Relaxed point defects in MoSc3N4 (I-43m)

Each is one defect in a periodic cell, named by the atoms that it adds and removes. Nearby atoms may have rearranged, and its site needn't be the most stable one. Unless it was free, the lattice is the bulk crystal's, which may come from another functional.

Mo in place of one N atom (Mo17N63Sc48, charge +1), loosely relaxed in r2SCAN:
128
Lattice="-8.8646 -8.8646 0 -8.8646 0 -8.8646 0 -8.8646 -8.8646" pbc="T T T"
Mo -16.773 -16.748 -16.778
Mo -9.864 -9.842 -16.772
Sc -14.414 -14.413 -16.656
Sc -12.156 -12.139 -16.665
Sc -14.658 -17.082 -14.65
Mo -11.984 -14.116 -14.452
N -12.125 -12.082 -14.487
N -9.98 -9.954 -14.452
N -7.847 -7.823 -14.463
Sc -16.65 -14.405 -14.399
Sc -9.935 -12.149 -14.43
Sc -7.845 -10.053 -14.409
Sc -12.181 -9.94 -14.429
Sc -10.004 -7.731 -14.401
Mo -14.219 -12.315 -14.263
Mo -13.993 -15.087 -13.995
Mo -12.322 -12.251 -12.332
N -5.538 -7.675 -12.264
Sc -12.191 -16.598 -12.193
Sc -9.946 -14.399 -12.163
N -12.15 -14.311 -12.163
N -10.017 -12.187 -12.214
Sc -7.763 -12.18 -12.167
Sc -16.657 -12.147 -12.166
N -12.212 -9.979 -12.211
Sc -9.995 -9.97 -12.188
N -7.781 -9.952 -12.158
Sc -5.56 -10.008 -12.171
Sc -14.422 -9.947 -12.186
Sc -12.18 -7.743 -12.181
Sc -7.75 -7.745 -12.205
Sc -9.964 -5.542 -12.162
N -14.475 -12.106 -12.143
N -9.957 -7.763 -12.147
N -7.76 -5.481 -12.138
Mo -14.433 -14.138 -11.978
Sc -12.165 -14.399 -9.953
N -9.957 -14.437 -9.957
Sc -7.745 -14.394 -9.981
N -12.209 -12.183 -10.022
Sc -9.981 -12.182 -9.981
Sc -5.552 -12.174 -9.962
N -7.772 -12.144 -9.952
N -14.452 -9.958 -9.979
Sc -12.186 -9.972 -9.998
N -10.011 -10.005 -10.016
Sc -3.338 -9.963 -10.002
N -5.589 -9.95 -9.968
N -12.147 -7.758 -9.957
Sc -14.396 -7.731 -10.009
N -7.724 -7.724 -10.018
Sc -5.543 -7.749 -9.974
N -3.29 -7.746 -9.978
N -9.958 -5.58 -9.956
Sc -12.163 -5.537 -9.969
Sc -7.766 -5.54 -9.952
Sc -9.989 -3.312 -9.994
Mo -9.856 -16.738 -9.857
Sc -14.428 -12.148 -9.93
Mo -16.77 -9.835 -9.855
N -5.539 -5.541 -9.888
N -7.78 -3.266 -9.948
Mo -7.891 -9.843 -9.845
Mo -9.844 -7.886 -9.844
Mo -9.853 -9.851 -7.893
Mo -7.88 -7.885 -7.885
N -7.768 -14.459 -7.768
Sc -12.165 -12.181 -7.764
N -9.951 -12.141 -7.778
Sc -14.407 -10.053 -7.838
N -12.156 -9.953 -7.784
N -3.287 -9.929 -7.797
N -14.466 -7.825 -7.841
N -5.59 -7.784 -7.776
N -7.765 -5.587 -7.762
Sc -9.94 -5.545 -7.779
N -9.941 -3.262 -7.787
Sc -7.754 -3.341 -7.753
Sc -9.98 -14.398 -7.742
Sc -7.739 -12.199 -7.732
N -5.512 -12.21 -7.693
N -7.725 -10.013 -7.724
Sc -5.539 -9.98 -7.742
Sc -12.2 -7.748 -7.749
N -10.016 -7.726 -7.723
Sc -3.332 -7.735 -7.75
N -1.158 -7.711 -7.732
Sc -5.547 -5.564 -7.736
N -12.134 -5.477 -7.745
N -3.332 -5.514 -7.709
N -5.521 -3.352 -7.721
N -7.738 -1.151 -7.737
Sc -9.96 -12.178 -5.552
Sc -12.17 -10 -5.563
N -9.97 -9.949 -5.59
N -7.777 -7.783 -5.584
Sc -5.552 -7.762 -5.553
N -5.565 -5.588 -5.561
N -3.279 -3.296 -5.584
N -7.712 -12.208 -5.521
Sc -7.743 -9.989 -5.54
N -5.533 -9.998 -5.533
Sc -9.97 -7.75 -5.545
N -12.27 -7.684 -5.54
N -3.349 -7.696 -5.528
Sc -7.739 -5.562 -5.549
N -9.899 -5.544 -5.545
N -1.144 -5.517 -5.52
N -7.716 -3.352 -5.522
N -5.541 -1.324 -5.543
Mo -3.452 -5.406 -5.403
Mo -5.412 -3.46 -5.41
Mo -3.45 -3.438 -3.456
Mo -5.417 -5.415 -3.443
N -3.359 -1.117 -3.36
Sc -9.998 -9.965 -3.342
N -7.795 -9.935 -3.292
N -9.973 -7.752 -3.294
Sc -7.749 -7.74 -3.337
N -5.528 -7.703 -3.348
N -3.288 -5.562 -3.287
N -7.714 -5.517 -3.329
N -5.581 -3.296 -3.279
N -1.167 -3.322 -3.345
N -7.73 -7.711 -1.161
N -3.342 -3.318 -1.164
N -1.158 -1.132 -1.162
N -5.522 -5.518 -1.137

Mo in place of one N atom (Mo17N63Sc48, charge +3), loosely relaxed in r2SCAN:
128
Lattice="-8.8646 -8.8646 0 -8.8646 0 -8.8646 0 -8.8646 -8.8646" pbc="T T T"
Mo -16.736 -16.737 -16.754
Mo -9.849 -9.851 -16.751
Sc -14.435 -14.438 -16.659
Sc -12.189 -12.189 -16.61
Sc -14.288 -16.995 -14.558
Sc -16.996 -14.289 -14.557
N -9.952 -9.953 -14.459
N -7.672 -7.671 -14.468
N -12.216 -12.217 -14.429
Sc -9.961 -12.183 -14.421
Sc -12.182 -9.962 -14.421
Sc -7.757 -10.009 -14.41
Sc -10.009 -7.759 -14.412
Mo -12.308 -14.36 -14.322
Mo -14.36 -12.309 -14.323
Mo -14.779 -14.782 -13.852
Mo -12.279 -12.281 -12.318
N -5.495 -7.653 -12.275
N -7.654 -5.494 -12.275
Sc -12.157 -16.638 -12.189
Sc -9.926 -14.419 -12.173
Sc -16.637 -12.157 -12.189
N -10.019 -12.196 -12.225
Sc -7.755 -12.174 -12.182
N -12.195 -10.019 -12.224
Sc -9.97 -9.97 -12.206
Sc -5.538 -10.018 -12.17
Sc -14.419 -9.926 -12.174
N -7.759 -9.941 -12.171
Sc -12.173 -7.756 -12.183
N -9.941 -7.761 -12.171
Sc -7.739 -7.739 -12.223
Sc -10.016 -5.539 -12.17
N -12.081 -14.42 -12.119
N -14.419 -12.081 -12.119
Mo -14.068 -14.067 -11.896
N -9.943 -14.443 -9.965
Sc -7.734 -14.391 -9.997
N -12.188 -12.188 -10.004
Sc -9.979 -12.17 -10.001
Sc -5.549 -12.176 -9.968
N -7.769 -12.134 -9.971
Sc -12.169 -9.98 -10.002
N -9.995 -9.995 -10.035
Sc -3.324 -9.993 -9.985
N -14.443 -9.942 -9.966
N -5.58 -9.948 -9.969
N -12.134 -7.769 -9.972
Sc -5.527 -7.765 -9.982
N -3.279 -7.775 -9.957
Sc -14.39 -7.733 -9.997
N -7.707 -7.708 -10.035
N -9.948 -5.58 -9.969
Sc -12.175 -5.549 -9.966
Sc -7.765 -5.528 -9.983
N -5.511 -5.511 -9.953
Sc -9.992 -3.323 -9.984
N -7.775 -3.279 -9.957
Sc -12.085 -14.434 -9.882
Sc -14.433 -12.083 -9.883
Mo -7.876 -9.833 -9.865
Mo -9.833 -7.875 -9.868
Mo -9.839 -16.753 -9.844
Mo -16.755 -9.838 -9.841
Mo -9.844 -9.846 -7.916
Mo -7.867 -7.869 -7.905
Sc -10.018 -14.402 -7.8
N -7.803 -14.434 -7.808
Sc -12.165 -12.166 -7.776
Sc -7.766 -12.152 -7.778
N -9.964 -12.136 -7.795
Sc -14.4 -10.02 -7.801
N -12.136 -9.965 -7.794
Sc -5.54 -9.973 -7.752
N -3.284 -9.964 -7.771
N -14.433 -7.807 -7.809
Sc -12.15 -7.767 -7.78
N -5.583 -7.773 -7.784
N -7.773 -5.583 -7.784
Sc -9.973 -5.541 -7.752
N -9.962 -3.284 -7.772
N -5.536 -12.205 -7.677
N -7.718 -9.988 -7.74
Sc -3.329 -7.767 -7.744
N -9.986 -7.719 -7.741
N -1.144 -7.723 -7.721
Sc -5.556 -5.556 -7.726
N -12.203 -5.536 -7.677
N -3.345 -5.527 -7.715
Sc -7.766 -3.33 -7.744
N -5.525 -3.348 -7.715
N -7.722 -1.144 -7.72
N -7.792 -12.151 -5.554
Sc -10.002 -12.11 -5.565
Sc -12.107 -10.004 -5.565
N -9.948 -9.951 -5.592
Sc -7.746 -9.965 -5.55
N -12.151 -7.793 -5.554
N -7.763 -7.764 -5.591
Sc -5.556 -7.753 -5.556
Sc -9.964 -7.749 -5.552
Sc -7.754 -5.557 -5.557
N -5.586 -5.585 -5.563
N -3.298 -3.3 -5.59
N -5.531 -10.021 -5.532
N -3.332 -7.735 -5.529
N -10.018 -5.534 -5.531
N -1.276 -5.513 -5.538
N -7.734 -3.332 -5.53
N -5.511 -1.277 -5.539
Mo -3.458 -5.408 -5.416
Mo -5.407 -3.456 -5.418
Mo -5.416 -5.42 -3.451
Mo -3.443 -3.444 -3.457
Sc -9.972 -9.973 -3.319
N -7.771 -9.945 -3.285
N -9.945 -7.772 -3.285
Sc -7.74 -7.74 -3.333
N -5.516 -7.708 -3.348
N -3.301 -5.575 -3.284
N -7.707 -5.517 -3.347
N -5.574 -3.303 -3.286
N -1.157 -3.339 -3.344
N -3.338 -1.157 -3.344
N -7.72 -7.721 -1.148
N -5.52 -5.52 -1.139
N -3.343 -3.344 -1.143
N -1.141 -1.141 -1.144

Mo in place of one N atom (Mo17N63Sc48, charge -1), loosely relaxed in r2SCAN:
128
Lattice="-8.8646 -8.8646 0 -8.8646 0 -8.8646 0 -8.8646 -8.8646" pbc="T T T"
Mo -16.766 -16.781 -16.786
Mo -9.839 -9.859 -16.77
Sc -14.393 -14.396 -16.617
Sc -12.151 -12.168 -16.638
Sc -17.08 -14.682 -14.672
N -12.079 -12.148 -14.456
N -7.838 -7.865 -14.467
Sc -14.399 -16.614 -14.388
Sc -9.953 -12.189 -14.417
Mo -14.113 -11.986 -14.363
N -9.952 -9.981 -14.447
Sc -7.733 -10.001 -14.393
Sc -12.148 -9.946 -14.419
Sc -10.057 -7.844 -14.404
Mo -12.26 -14.29 -14.289
Mo -15.159 -13.959 -13.985
Mo -12.291 -12.308 -12.318
Sc -12.154 -16.637 -12.168
Sc -9.961 -14.413 -12.197
Sc -16.598 -12.178 -12.179
N -9.979 -12.205 -12.205
Sc -7.739 -12.18 -12.179
N -12.188 -10.001 -12.201
Sc -9.973 -9.994 -12.183
Sc -5.542 -9.957 -12.16
Sc -14.409 -9.939 -12.159
Sc -12.184 -7.756 -12.164
N -9.952 -7.78 -12.154
Sc -7.735 -7.737 -12.206
Sc -10.004 -5.555 -12.17
N -7.692 -5.525 -12.248
N -12.087 -14.451 -12.145
N -14.346 -12.105 -12.109
N -7.764 -9.952 -12.142
N -5.483 -7.759 -12.136
Mo -14.125 -14.362 -11.994
Sc -12.153 -14.416 -9.953
N -9.955 -14.448 -9.978
Sc -7.731 -14.391 -10.003
N -12.188 -12.198 -10
Sc -9.974 -12.184 -9.994
Sc -5.54 -12.163 -9.951
N -7.763 -12.143 -9.952
Sc -12.188 -9.978 -9.977
N -10.007 -10.009 -10.012
N -5.579 -9.951 -9.952
Sc -3.322 -9.987 -9.986
Sc -5.536 -7.753 -9.96
Sc -14.397 -7.732 -9.971
N -7.72 -7.719 -10.019
N -9.945 -5.587 -9.969
Sc -7.746 -5.536 -9.972
Sc -9.973 -3.336 -9.993
N -7.758 -3.285 -9.962
Mo -9.837 -16.766 -9.854
Sc -14.408 -12.155 -9.942
Mo -16.743 -9.851 -9.85
N -14.437 -9.944 -9.943
N -12.145 -7.772 -9.949
N -3.267 -7.778 -9.945
Sc -12.178 -5.547 -9.948
N -5.536 -5.542 -9.88
Mo -7.885 -9.839 -9.837
Mo -9.838 -7.89 -9.843
N -7.84 -14.472 -7.859
Mo -9.846 -9.852 -7.889
Mo -7.883 -7.879 -7.886
Sc -10.058 -14.405 -7.842
Sc -12.185 -12.165 -7.758
N -9.954 -12.153 -7.781
N -5.483 -12.135 -7.762
Sc -5.541 -9.959 -7.752
N -12.145 -9.948 -7.771
N -3.264 -9.944 -7.78
N -14.46 -7.765 -7.764
N -5.582 -7.762 -7.762
N -7.775 -5.584 -7.78
N -9.935 -3.285 -7.788
Sc -7.736 -12.205 -7.735
Sc -14.399 -9.971 -7.73
N -7.722 -10.016 -7.718
Sc -12.203 -7.733 -7.731
N -10.014 -7.726 -7.723
Sc -3.349 -7.749 -7.75
N -1.16 -7.734 -7.733
N -12.198 -5.519 -7.735
Sc -9.986 -5.543 -7.736
Sc -5.558 -5.546 -7.739
N -3.352 -5.518 -7.715
Sc -7.74 -3.334 -7.74
N -5.518 -3.326 -7.702
N -7.713 -1.16 -7.726
Sc -10.001 -12.171 -5.557
N -9.945 -9.97 -5.586
N -7.775 -7.776 -5.583
Sc -7.771 -5.551 -5.553
N -5.588 -5.561 -5.565
N -3.293 -3.276 -5.58
N -7.705 -12.243 -5.528
Sc -7.751 -9.967 -5.538
Sc -12.183 -9.947 -5.547
N -5.538 -9.877 -5.538
N -12.196 -7.735 -5.52
Sc -9.99 -7.735 -5.542
Sc -5.557 -7.738 -5.548
N -3.355 -7.713 -5.517
N -9.947 -5.544 -5.544
N -1.324 -5.536 -5.535
N -7.694 -3.347 -5.522
N -5.515 -1.142 -5.515
Mo -3.46 -5.411 -5.398
Mo -5.407 -3.447 -5.4
Mo -3.442 -3.448 -3.454
Mo -5.411 -5.411 -3.449
N -1.129 -3.352 -3.35
Sc -9.973 -9.991 -3.338
N -7.761 -9.958 -3.288
N -9.939 -7.787 -3.287
Sc -7.742 -7.737 -3.337
N -5.52 -7.698 -3.325
N -3.293 -5.577 -3.27
N -7.695 -5.522 -3.346
N -5.565 -3.284 -3.28
N -3.326 -1.159 -3.339
N -7.713 -7.726 -1.162
N -3.323 -3.337 -1.156
N -1.139 -1.155 -1.159
N -5.517 -5.517 -1.139

Mo in place of one N atom (Mo17N63Sc48, charge -3), loosely relaxed in r2SCAN:
128
Lattice="-8.8646 -8.8646 0 -8.8646 0 -8.8646 0 -8.8646 -8.8646" pbc="T T T"
Mo -16.769 -16.787 -16.789
Mo -9.835 -9.859 -16.771
Sc -14.404 -14.383 -16.603
Sc -12.153 -12.173 -16.631
Sc -17.044 -14.709 -14.649
N -12.051 -12.147 -14.453
N -7.825 -7.883 -14.462
Sc -14.401 -16.569 -14.39
Sc -9.942 -12.192 -14.415
Mo -14.077 -11.951 -14.395
N -9.947 -9.981 -14.448
Sc -7.72 -10.005 -14.391
Sc -12.136 -9.943 -14.42
Sc -10.047 -7.834 -14.404
Mo -12.259 -14.304 -14.314
Mo -15.125 -13.871 -13.993
Mo -12.293 -12.327 -12.309
N -7.699 -5.527 -12.251
Sc -12.151 -16.63 -12.169
N -12.067 -14.468 -12.155
Sc -9.957 -14.413 -12.193
Sc -16.609 -12.182 -12.181
N -9.966 -12.208 -12.202
Sc -7.737 -12.18 -12.173
Sc -14.407 -9.954 -12.165
N -12.191 -10.006 -12.206
Sc -9.976 -9.998 -12.186
Sc -5.54 -9.947 -12.162
Sc -12.188 -7.755 -12.165
N -9.952 -7.783 -12.152
Sc -7.731 -7.738 -12.207
Sc -10.006 -5.558 -12.176
N -14.344 -12.123 -12.149
N -7.765 -9.952 -12.138
N -5.486 -7.758 -12.143
Mo -14.106 -14.435 -11.948
Sc -12.164 -14.409 -9.959
N -9.958 -14.444 -9.979
Sc -7.729 -14.392 -9.993
Sc -14.396 -12.195 -9.967
N -12.185 -12.192 -9.996
Sc -9.975 -12.194 -9.991
Sc -5.541 -12.162 -9.95
N -7.765 -12.144 -9.952
Sc -12.2 -9.985 -9.978
N -10.012 -10.013 -10.014
Sc -3.325 -9.983 -9.983
N -5.579 -9.948 -9.951
N -12.147 -7.773 -9.952
Sc -14.399 -7.733 -9.971
N -7.721 -7.718 -10.017
Sc -5.529 -7.732 -9.958
N -9.947 -5.589 -9.967
Sc -7.746 -5.536 -9.97
Sc -9.977 -3.339 -9.992
N -7.759 -3.286 -9.968
Mo -9.838 -16.765 -9.855
Mo -16.739 -9.855 -9.852
N -14.441 -9.946 -9.949
N -3.264 -7.782 -9.941
Sc -12.189 -5.545 -9.943
Mo -7.892 -9.837 -9.839
Mo -9.839 -7.893 -9.844
N -5.559 -5.532 -9.839
N -7.855 -14.481 -7.868
Mo -9.852 -9.851 -7.892
Mo -7.888 -7.88 -7.887
Sc -10.052 -14.398 -7.83
Sc -12.194 -12.17 -7.753
N -9.963 -12.151 -7.785
N -5.481 -12.129 -7.768
N -12.148 -9.946 -7.775
Sc -5.544 -9.948 -7.758
N -3.263 -9.942 -7.781
N -14.462 -7.762 -7.773
N -5.582 -7.762 -7.757
N -7.781 -5.586 -7.776
N -9.931 -3.287 -7.792
Sc -7.743 -12.219 -7.722
Sc -14.4 -9.974 -7.736
N -7.729 -10.019 -7.722
Sc -12.214 -7.728 -7.729
N -10.019 -7.727 -7.725
Sc -3.348 -7.741 -7.748
N -1.158 -7.734 -7.732
N -12.194 -5.522 -7.739
Sc -9.986 -5.544 -7.736
Sc -5.556 -5.539 -7.737
N -3.354 -5.517 -7.707
Sc -7.734 -3.336 -7.746
N -5.518 -3.319 -7.688
N -7.711 -1.164 -7.727
Sc -10.005 -12.185 -5.559
N -9.954 -9.967 -5.587
Sc -12.196 -9.942 -5.552
N -7.779 -7.774 -5.582
Sc -5.555 -7.736 -5.55
Sc -7.764 -5.55 -5.552
N -5.59 -5.56 -5.556
N -3.296 -3.27 -5.572
N -7.75 -12.233 -5.537
Sc -7.759 -9.968 -5.542
N -5.562 -9.861 -5.54
N -12.193 -7.739 -5.519
Sc -9.993 -7.732 -5.542
N -3.355 -7.712 -5.515
N -9.942 -5.547 -5.544
N -1.326 -5.534 -5.532
N -7.693 -3.35 -5.522
N -5.515 -1.132 -5.516
Mo -3.457 -5.409 -5.403
Mo -5.413 -3.447 -5.393
Mo -5.41 -5.405 -3.441
Mo -3.443 -3.449 -3.449
Sc -9.98 -9.992 -3.342
N -7.764 -9.963 -3.29
N -9.933 -7.792 -3.287
Sc -7.737 -7.738 -3.338
N -5.518 -7.699 -3.323
N -3.291 -5.577 -3.268
N -7.692 -5.523 -3.347
N -1.131 -3.352 -3.347
N -5.566 -3.276 -3.276
N -3.326 -1.159 -3.337
N -7.711 -7.727 -1.163
N -3.32 -3.333 -1.159
N -1.14 -1.158 -1.159
N -5.518 -5.514 -1.147

Mo in place of one N atom (Mo17N63Sc48, charge +2, atomic moments summing to 1 μB), loosely relaxed in r2SCAN:
128
Lattice="-8.8646 -8.8646 0 -8.8646 0 -8.8646 0 -8.8646 -8.8646" pbc="T T T"
Mo -16.738 -16.739 -16.752
Mo -9.842 -9.844 -16.756
Sc -14.432 -14.434 -16.626
Sc -12.181 -12.181 -16.619
Sc -14.266 -17.004 -14.574
Sc -17.002 -14.267 -14.572
N -12.166 -12.166 -14.458
N -9.943 -9.943 -14.46
N -7.671 -7.672 -14.462
Sc -9.967 -12.185 -14.426
Sc -12.184 -9.967 -14.427
Sc -7.757 -10.012 -14.409
Sc -10.011 -7.758 -14.411
Mo -12.3 -14.286 -14.32
Mo -14.288 -12.301 -14.322
Mo -14.875 -14.879 -13.769
Mo -12.273 -12.274 -12.339
N -5.505 -7.696 -12.261
N -7.695 -5.504 -12.261
Sc -12.168 -16.634 -12.2
Sc -9.931 -14.418 -12.18
Sc -16.633 -12.168 -12.2
N -10.008 -12.195 -12.225
Sc -7.755 -12.178 -12.184
N -12.194 -10.009 -12.224
Sc -9.973 -9.973 -12.207
N -7.763 -9.951 -12.169
Sc -5.538 -10.017 -12.17
Sc -14.417 -9.93 -12.181
Sc -12.176 -7.756 -12.184
N -9.95 -7.764 -12.169
Sc -7.755 -7.756 -12.205
Sc -10.015 -5.539 -12.169
N -12.083 -14.415 -12.136
N -14.415 -12.083 -12.136
Mo -14.064 -14.062 -11.884
N -9.949 -14.441 -9.969
Sc -7.734 -14.392 -9.995
N -12.188 -12.188 -10.007
Sc -9.979 -12.172 -10.003
Sc -5.547 -12.18 -9.962
N -7.766 -12.137 -9.971
Sc -12.171 -9.98 -10.003
N -9.997 -9.998 -10.034
N -5.578 -9.953 -9.966
Sc -3.324 -9.989 -9.99
N -14.441 -9.949 -9.969
N -12.137 -7.766 -9.971
Sc -5.529 -7.765 -9.983
N -3.28 -7.773 -9.963
Sc -14.391 -7.733 -9.995
N -7.711 -7.712 -10.026
N -9.953 -5.579 -9.965
Sc -12.178 -5.547 -9.961
Sc -7.764 -5.531 -9.983
Sc -9.988 -3.324 -9.989
N -7.773 -3.279 -9.963
Sc -12.102 -14.433 -9.892
Sc -14.433 -12.101 -9.892
Mo -7.877 -9.837 -9.862
Mo -9.837 -7.876 -9.864
N -5.522 -5.522 -9.916
Mo -9.841 -16.752 -9.848
Mo -16.754 -9.839 -9.845
Mo -9.842 -9.845 -7.915
Mo -7.871 -7.872 -7.901
Sc -10.022 -14.401 -7.805
N -7.807 -14.431 -7.813
Sc -12.167 -12.168 -7.779
Sc -7.758 -12.15 -7.777
N -9.962 -12.134 -7.797
Sc -14.399 -10.023 -7.805
N -12.134 -9.964 -7.796
N -3.28 -9.956 -7.78
N -14.43 -7.809 -7.814
Sc -12.148 -7.76 -7.778
N -5.582 -7.776 -7.782
N -7.776 -5.583 -7.781
N -9.955 -3.28 -7.781
N -5.528 -12.206 -7.68
N -7.715 -9.989 -7.737
Sc -5.534 -9.974 -7.748
Sc -3.329 -7.764 -7.745
N -9.988 -7.716 -7.738
N -1.144 -7.719 -7.722
Sc -5.558 -5.558 -7.725
N -12.204 -5.529 -7.68
Sc -9.975 -5.535 -7.748
N -3.344 -5.526 -7.719
Sc -7.764 -3.33 -7.745
N -5.525 -3.346 -7.719
N -7.717 -1.145 -7.721
N -7.797 -12.154 -5.556
Sc -10.004 -12.105 -5.566
Sc -12.104 -10.005 -5.566
N -9.947 -9.948 -5.59
N -12.153 -7.798 -5.556
N -7.764 -7.765 -5.591
Sc -5.556 -7.757 -5.556
Sc -7.757 -5.557 -5.556
N -5.588 -5.588 -5.558
N -3.298 -3.3 -5.593
Sc -7.737 -9.972 -5.547
N -5.527 -9.994 -5.531
Sc -9.972 -7.738 -5.548
N -3.332 -7.721 -5.53
N -9.992 -5.528 -5.53
N -1.285 -5.511 -5.54
N -7.721 -3.332 -5.53
N -5.51 -1.287 -5.541
Mo -3.456 -5.409 -5.412
Mo -5.407 -3.455 -5.413
Mo -3.444 -3.445 -3.459
Mo -5.416 -5.419 -3.448
Sc -9.972 -9.972 -3.322
N -7.77 -9.948 -3.286
N -9.948 -7.771 -3.286
Sc -7.741 -7.741 -3.337
N -5.518 -7.709 -3.347
N -3.301 -5.576 -3.28
N -7.709 -5.52 -3.346
N -5.575 -3.303 -3.282
N -1.158 -3.337 -3.347
N -3.336 -1.159 -3.346
N -7.721 -7.721 -1.148
N -5.522 -5.523 -1.128
N -3.341 -3.342 -1.149
N -1.142 -1.141 -1.148

Mo in place of one N atom (Mo17N63Sc48, charge -2, atomic moments summing to 0.9 μB), loosely relaxed in r2SCAN:
128
Lattice="-8.8646 -8.8646 0 -8.8646 0 -8.8646 0 -8.8646 -8.8646" pbc="T T T"
Mo -16.766 -16.783 -16.787
Mo -9.839 -9.86 -16.77
Sc -14.401 -14.39 -16.606
Sc -12.153 -12.172 -16.634
Sc -17.058 -14.704 -14.663
N -12.066 -12.149 -14.454
N -7.831 -7.877 -14.462
Sc -14.399 -16.583 -14.389
Sc -9.949 -12.193 -14.416
Mo -14.098 -11.961 -14.375
N -9.95 -9.982 -14.447
Sc -7.725 -10.004 -14.391
Sc -12.145 -9.947 -14.417
Sc -10.053 -7.84 -14.404
Mo -12.262 -14.3 -14.303
Mo -15.134 -13.913 -13.992
Mo -12.291 -12.317 -12.313
Sc -12.154 -16.633 -12.17
Sc -9.96 -14.413 -12.197
Sc -16.599 -12.183 -12.183
N -9.973 -12.207 -12.204
Sc -7.738 -12.181 -12.176
Sc -14.406 -9.95 -12.162
N -12.189 -10.002 -12.203
Sc -9.974 -9.997 -12.185
Sc -5.541 -9.952 -12.162
Sc -12.187 -7.756 -12.164
N -9.951 -7.781 -12.153
Sc -7.731 -7.738 -12.206
Sc -10.003 -5.556 -12.175
N -7.694 -5.528 -12.249
N -12.077 -14.46 -12.15
N -14.346 -12.116 -12.129
N -7.765 -9.953 -12.139
N -5.485 -7.76 -12.137
Mo -14.118 -14.403 -11.967
Sc -12.16 -14.412 -9.957
N -9.957 -14.447 -9.979
Sc -7.73 -14.391 -9.998
Sc -14.402 -12.176 -9.957
N -12.187 -12.196 -9.998
Sc -9.975 -12.19 -9.993
Sc -5.54 -12.163 -9.952
N -7.765 -12.144 -9.952
Sc -12.196 -9.982 -9.978
N -10.01 -10.011 -10.013
Sc -3.324 -9.985 -9.985
N -5.579 -9.949 -9.952
N -12.146 -7.773 -9.95
Sc -14.398 -7.733 -9.97
N -7.721 -7.718 -10.018
Sc -5.532 -7.743 -9.958
N -9.946 -5.589 -9.969
Sc -7.745 -5.534 -9.971
Sc -9.974 -3.338 -9.994
N -7.758 -3.285 -9.966
Mo -9.838 -16.765 -9.855
Mo -16.741 -9.853 -9.852
N -14.44 -9.944 -9.945
N -3.266 -7.779 -9.944
Sc -12.184 -5.547 -9.945
N -5.549 -5.537 -9.858
Mo -7.889 -9.838 -9.838
Mo -9.839 -7.891 -9.843
N -7.849 -14.474 -7.864
Mo -9.85 -9.852 -7.891
Mo -7.885 -7.879 -7.887
Sc -10.057 -14.4 -7.836
Sc -12.189 -12.166 -7.756
N -9.959 -12.151 -7.783
N -5.484 -12.131 -7.766
Sc -5.542 -9.954 -7.754
N -12.147 -9.946 -7.773
N -3.265 -9.943 -7.78
N -14.461 -7.764 -7.768
N -5.582 -7.761 -7.759
N -7.779 -5.584 -7.778
N -9.933 -3.286 -7.79
Sc -7.739 -12.212 -7.728
Sc -14.4 -9.971 -7.733
N -7.726 -10.017 -7.72
Sc -12.21 -7.73 -7.729
N -10.017 -7.727 -7.724
Sc -3.349 -7.744 -7.748
N -1.158 -7.734 -7.733
N -12.196 -5.52 -7.738
Sc -9.986 -5.543 -7.736
Sc -5.559 -5.542 -7.738
N -3.353 -5.517 -7.712
Sc -7.736 -3.335 -7.743
N -5.517 -3.322 -7.694
N -7.713 -1.162 -7.727
Sc -10.001 -12.178 -5.558
N -9.95 -9.968 -5.587
Sc -12.19 -9.943 -5.55
N -7.778 -7.774 -5.582
Sc -7.767 -5.551 -5.552
N -5.589 -5.561 -5.561
N -3.294 -3.272 -5.576
N -7.726 -12.233 -5.534
Sc -7.754 -9.968 -5.539
N -5.551 -9.865 -5.541
N -12.193 -7.737 -5.52
Sc -9.991 -7.734 -5.542
Sc -5.557 -7.736 -5.549
N -3.354 -7.712 -5.516
N -9.944 -5.547 -5.545
N -1.326 -5.534 -5.532
N -7.693 -3.349 -5.522
N -5.515 -1.137 -5.515
Mo -3.46 -5.407 -5.399
Mo -5.408 -3.448 -5.396
Mo -3.442 -3.447 -3.451
Mo -5.41 -5.408 -3.446
Sc -9.976 -9.992 -3.34
N -7.762 -9.961 -3.288
N -9.936 -7.79 -3.287
Sc -7.738 -7.738 -3.337
N -5.518 -7.698 -3.324
N -3.292 -5.576 -3.269
N -7.693 -5.523 -3.346
N -1.129 -3.352 -3.349
N -5.565 -3.28 -3.278
N -3.325 -1.159 -3.338
N -7.712 -7.727 -1.162
N -3.321 -3.335 -1.158
N -1.14 -1.157 -1.159
N -5.517 -5.515 -1.144
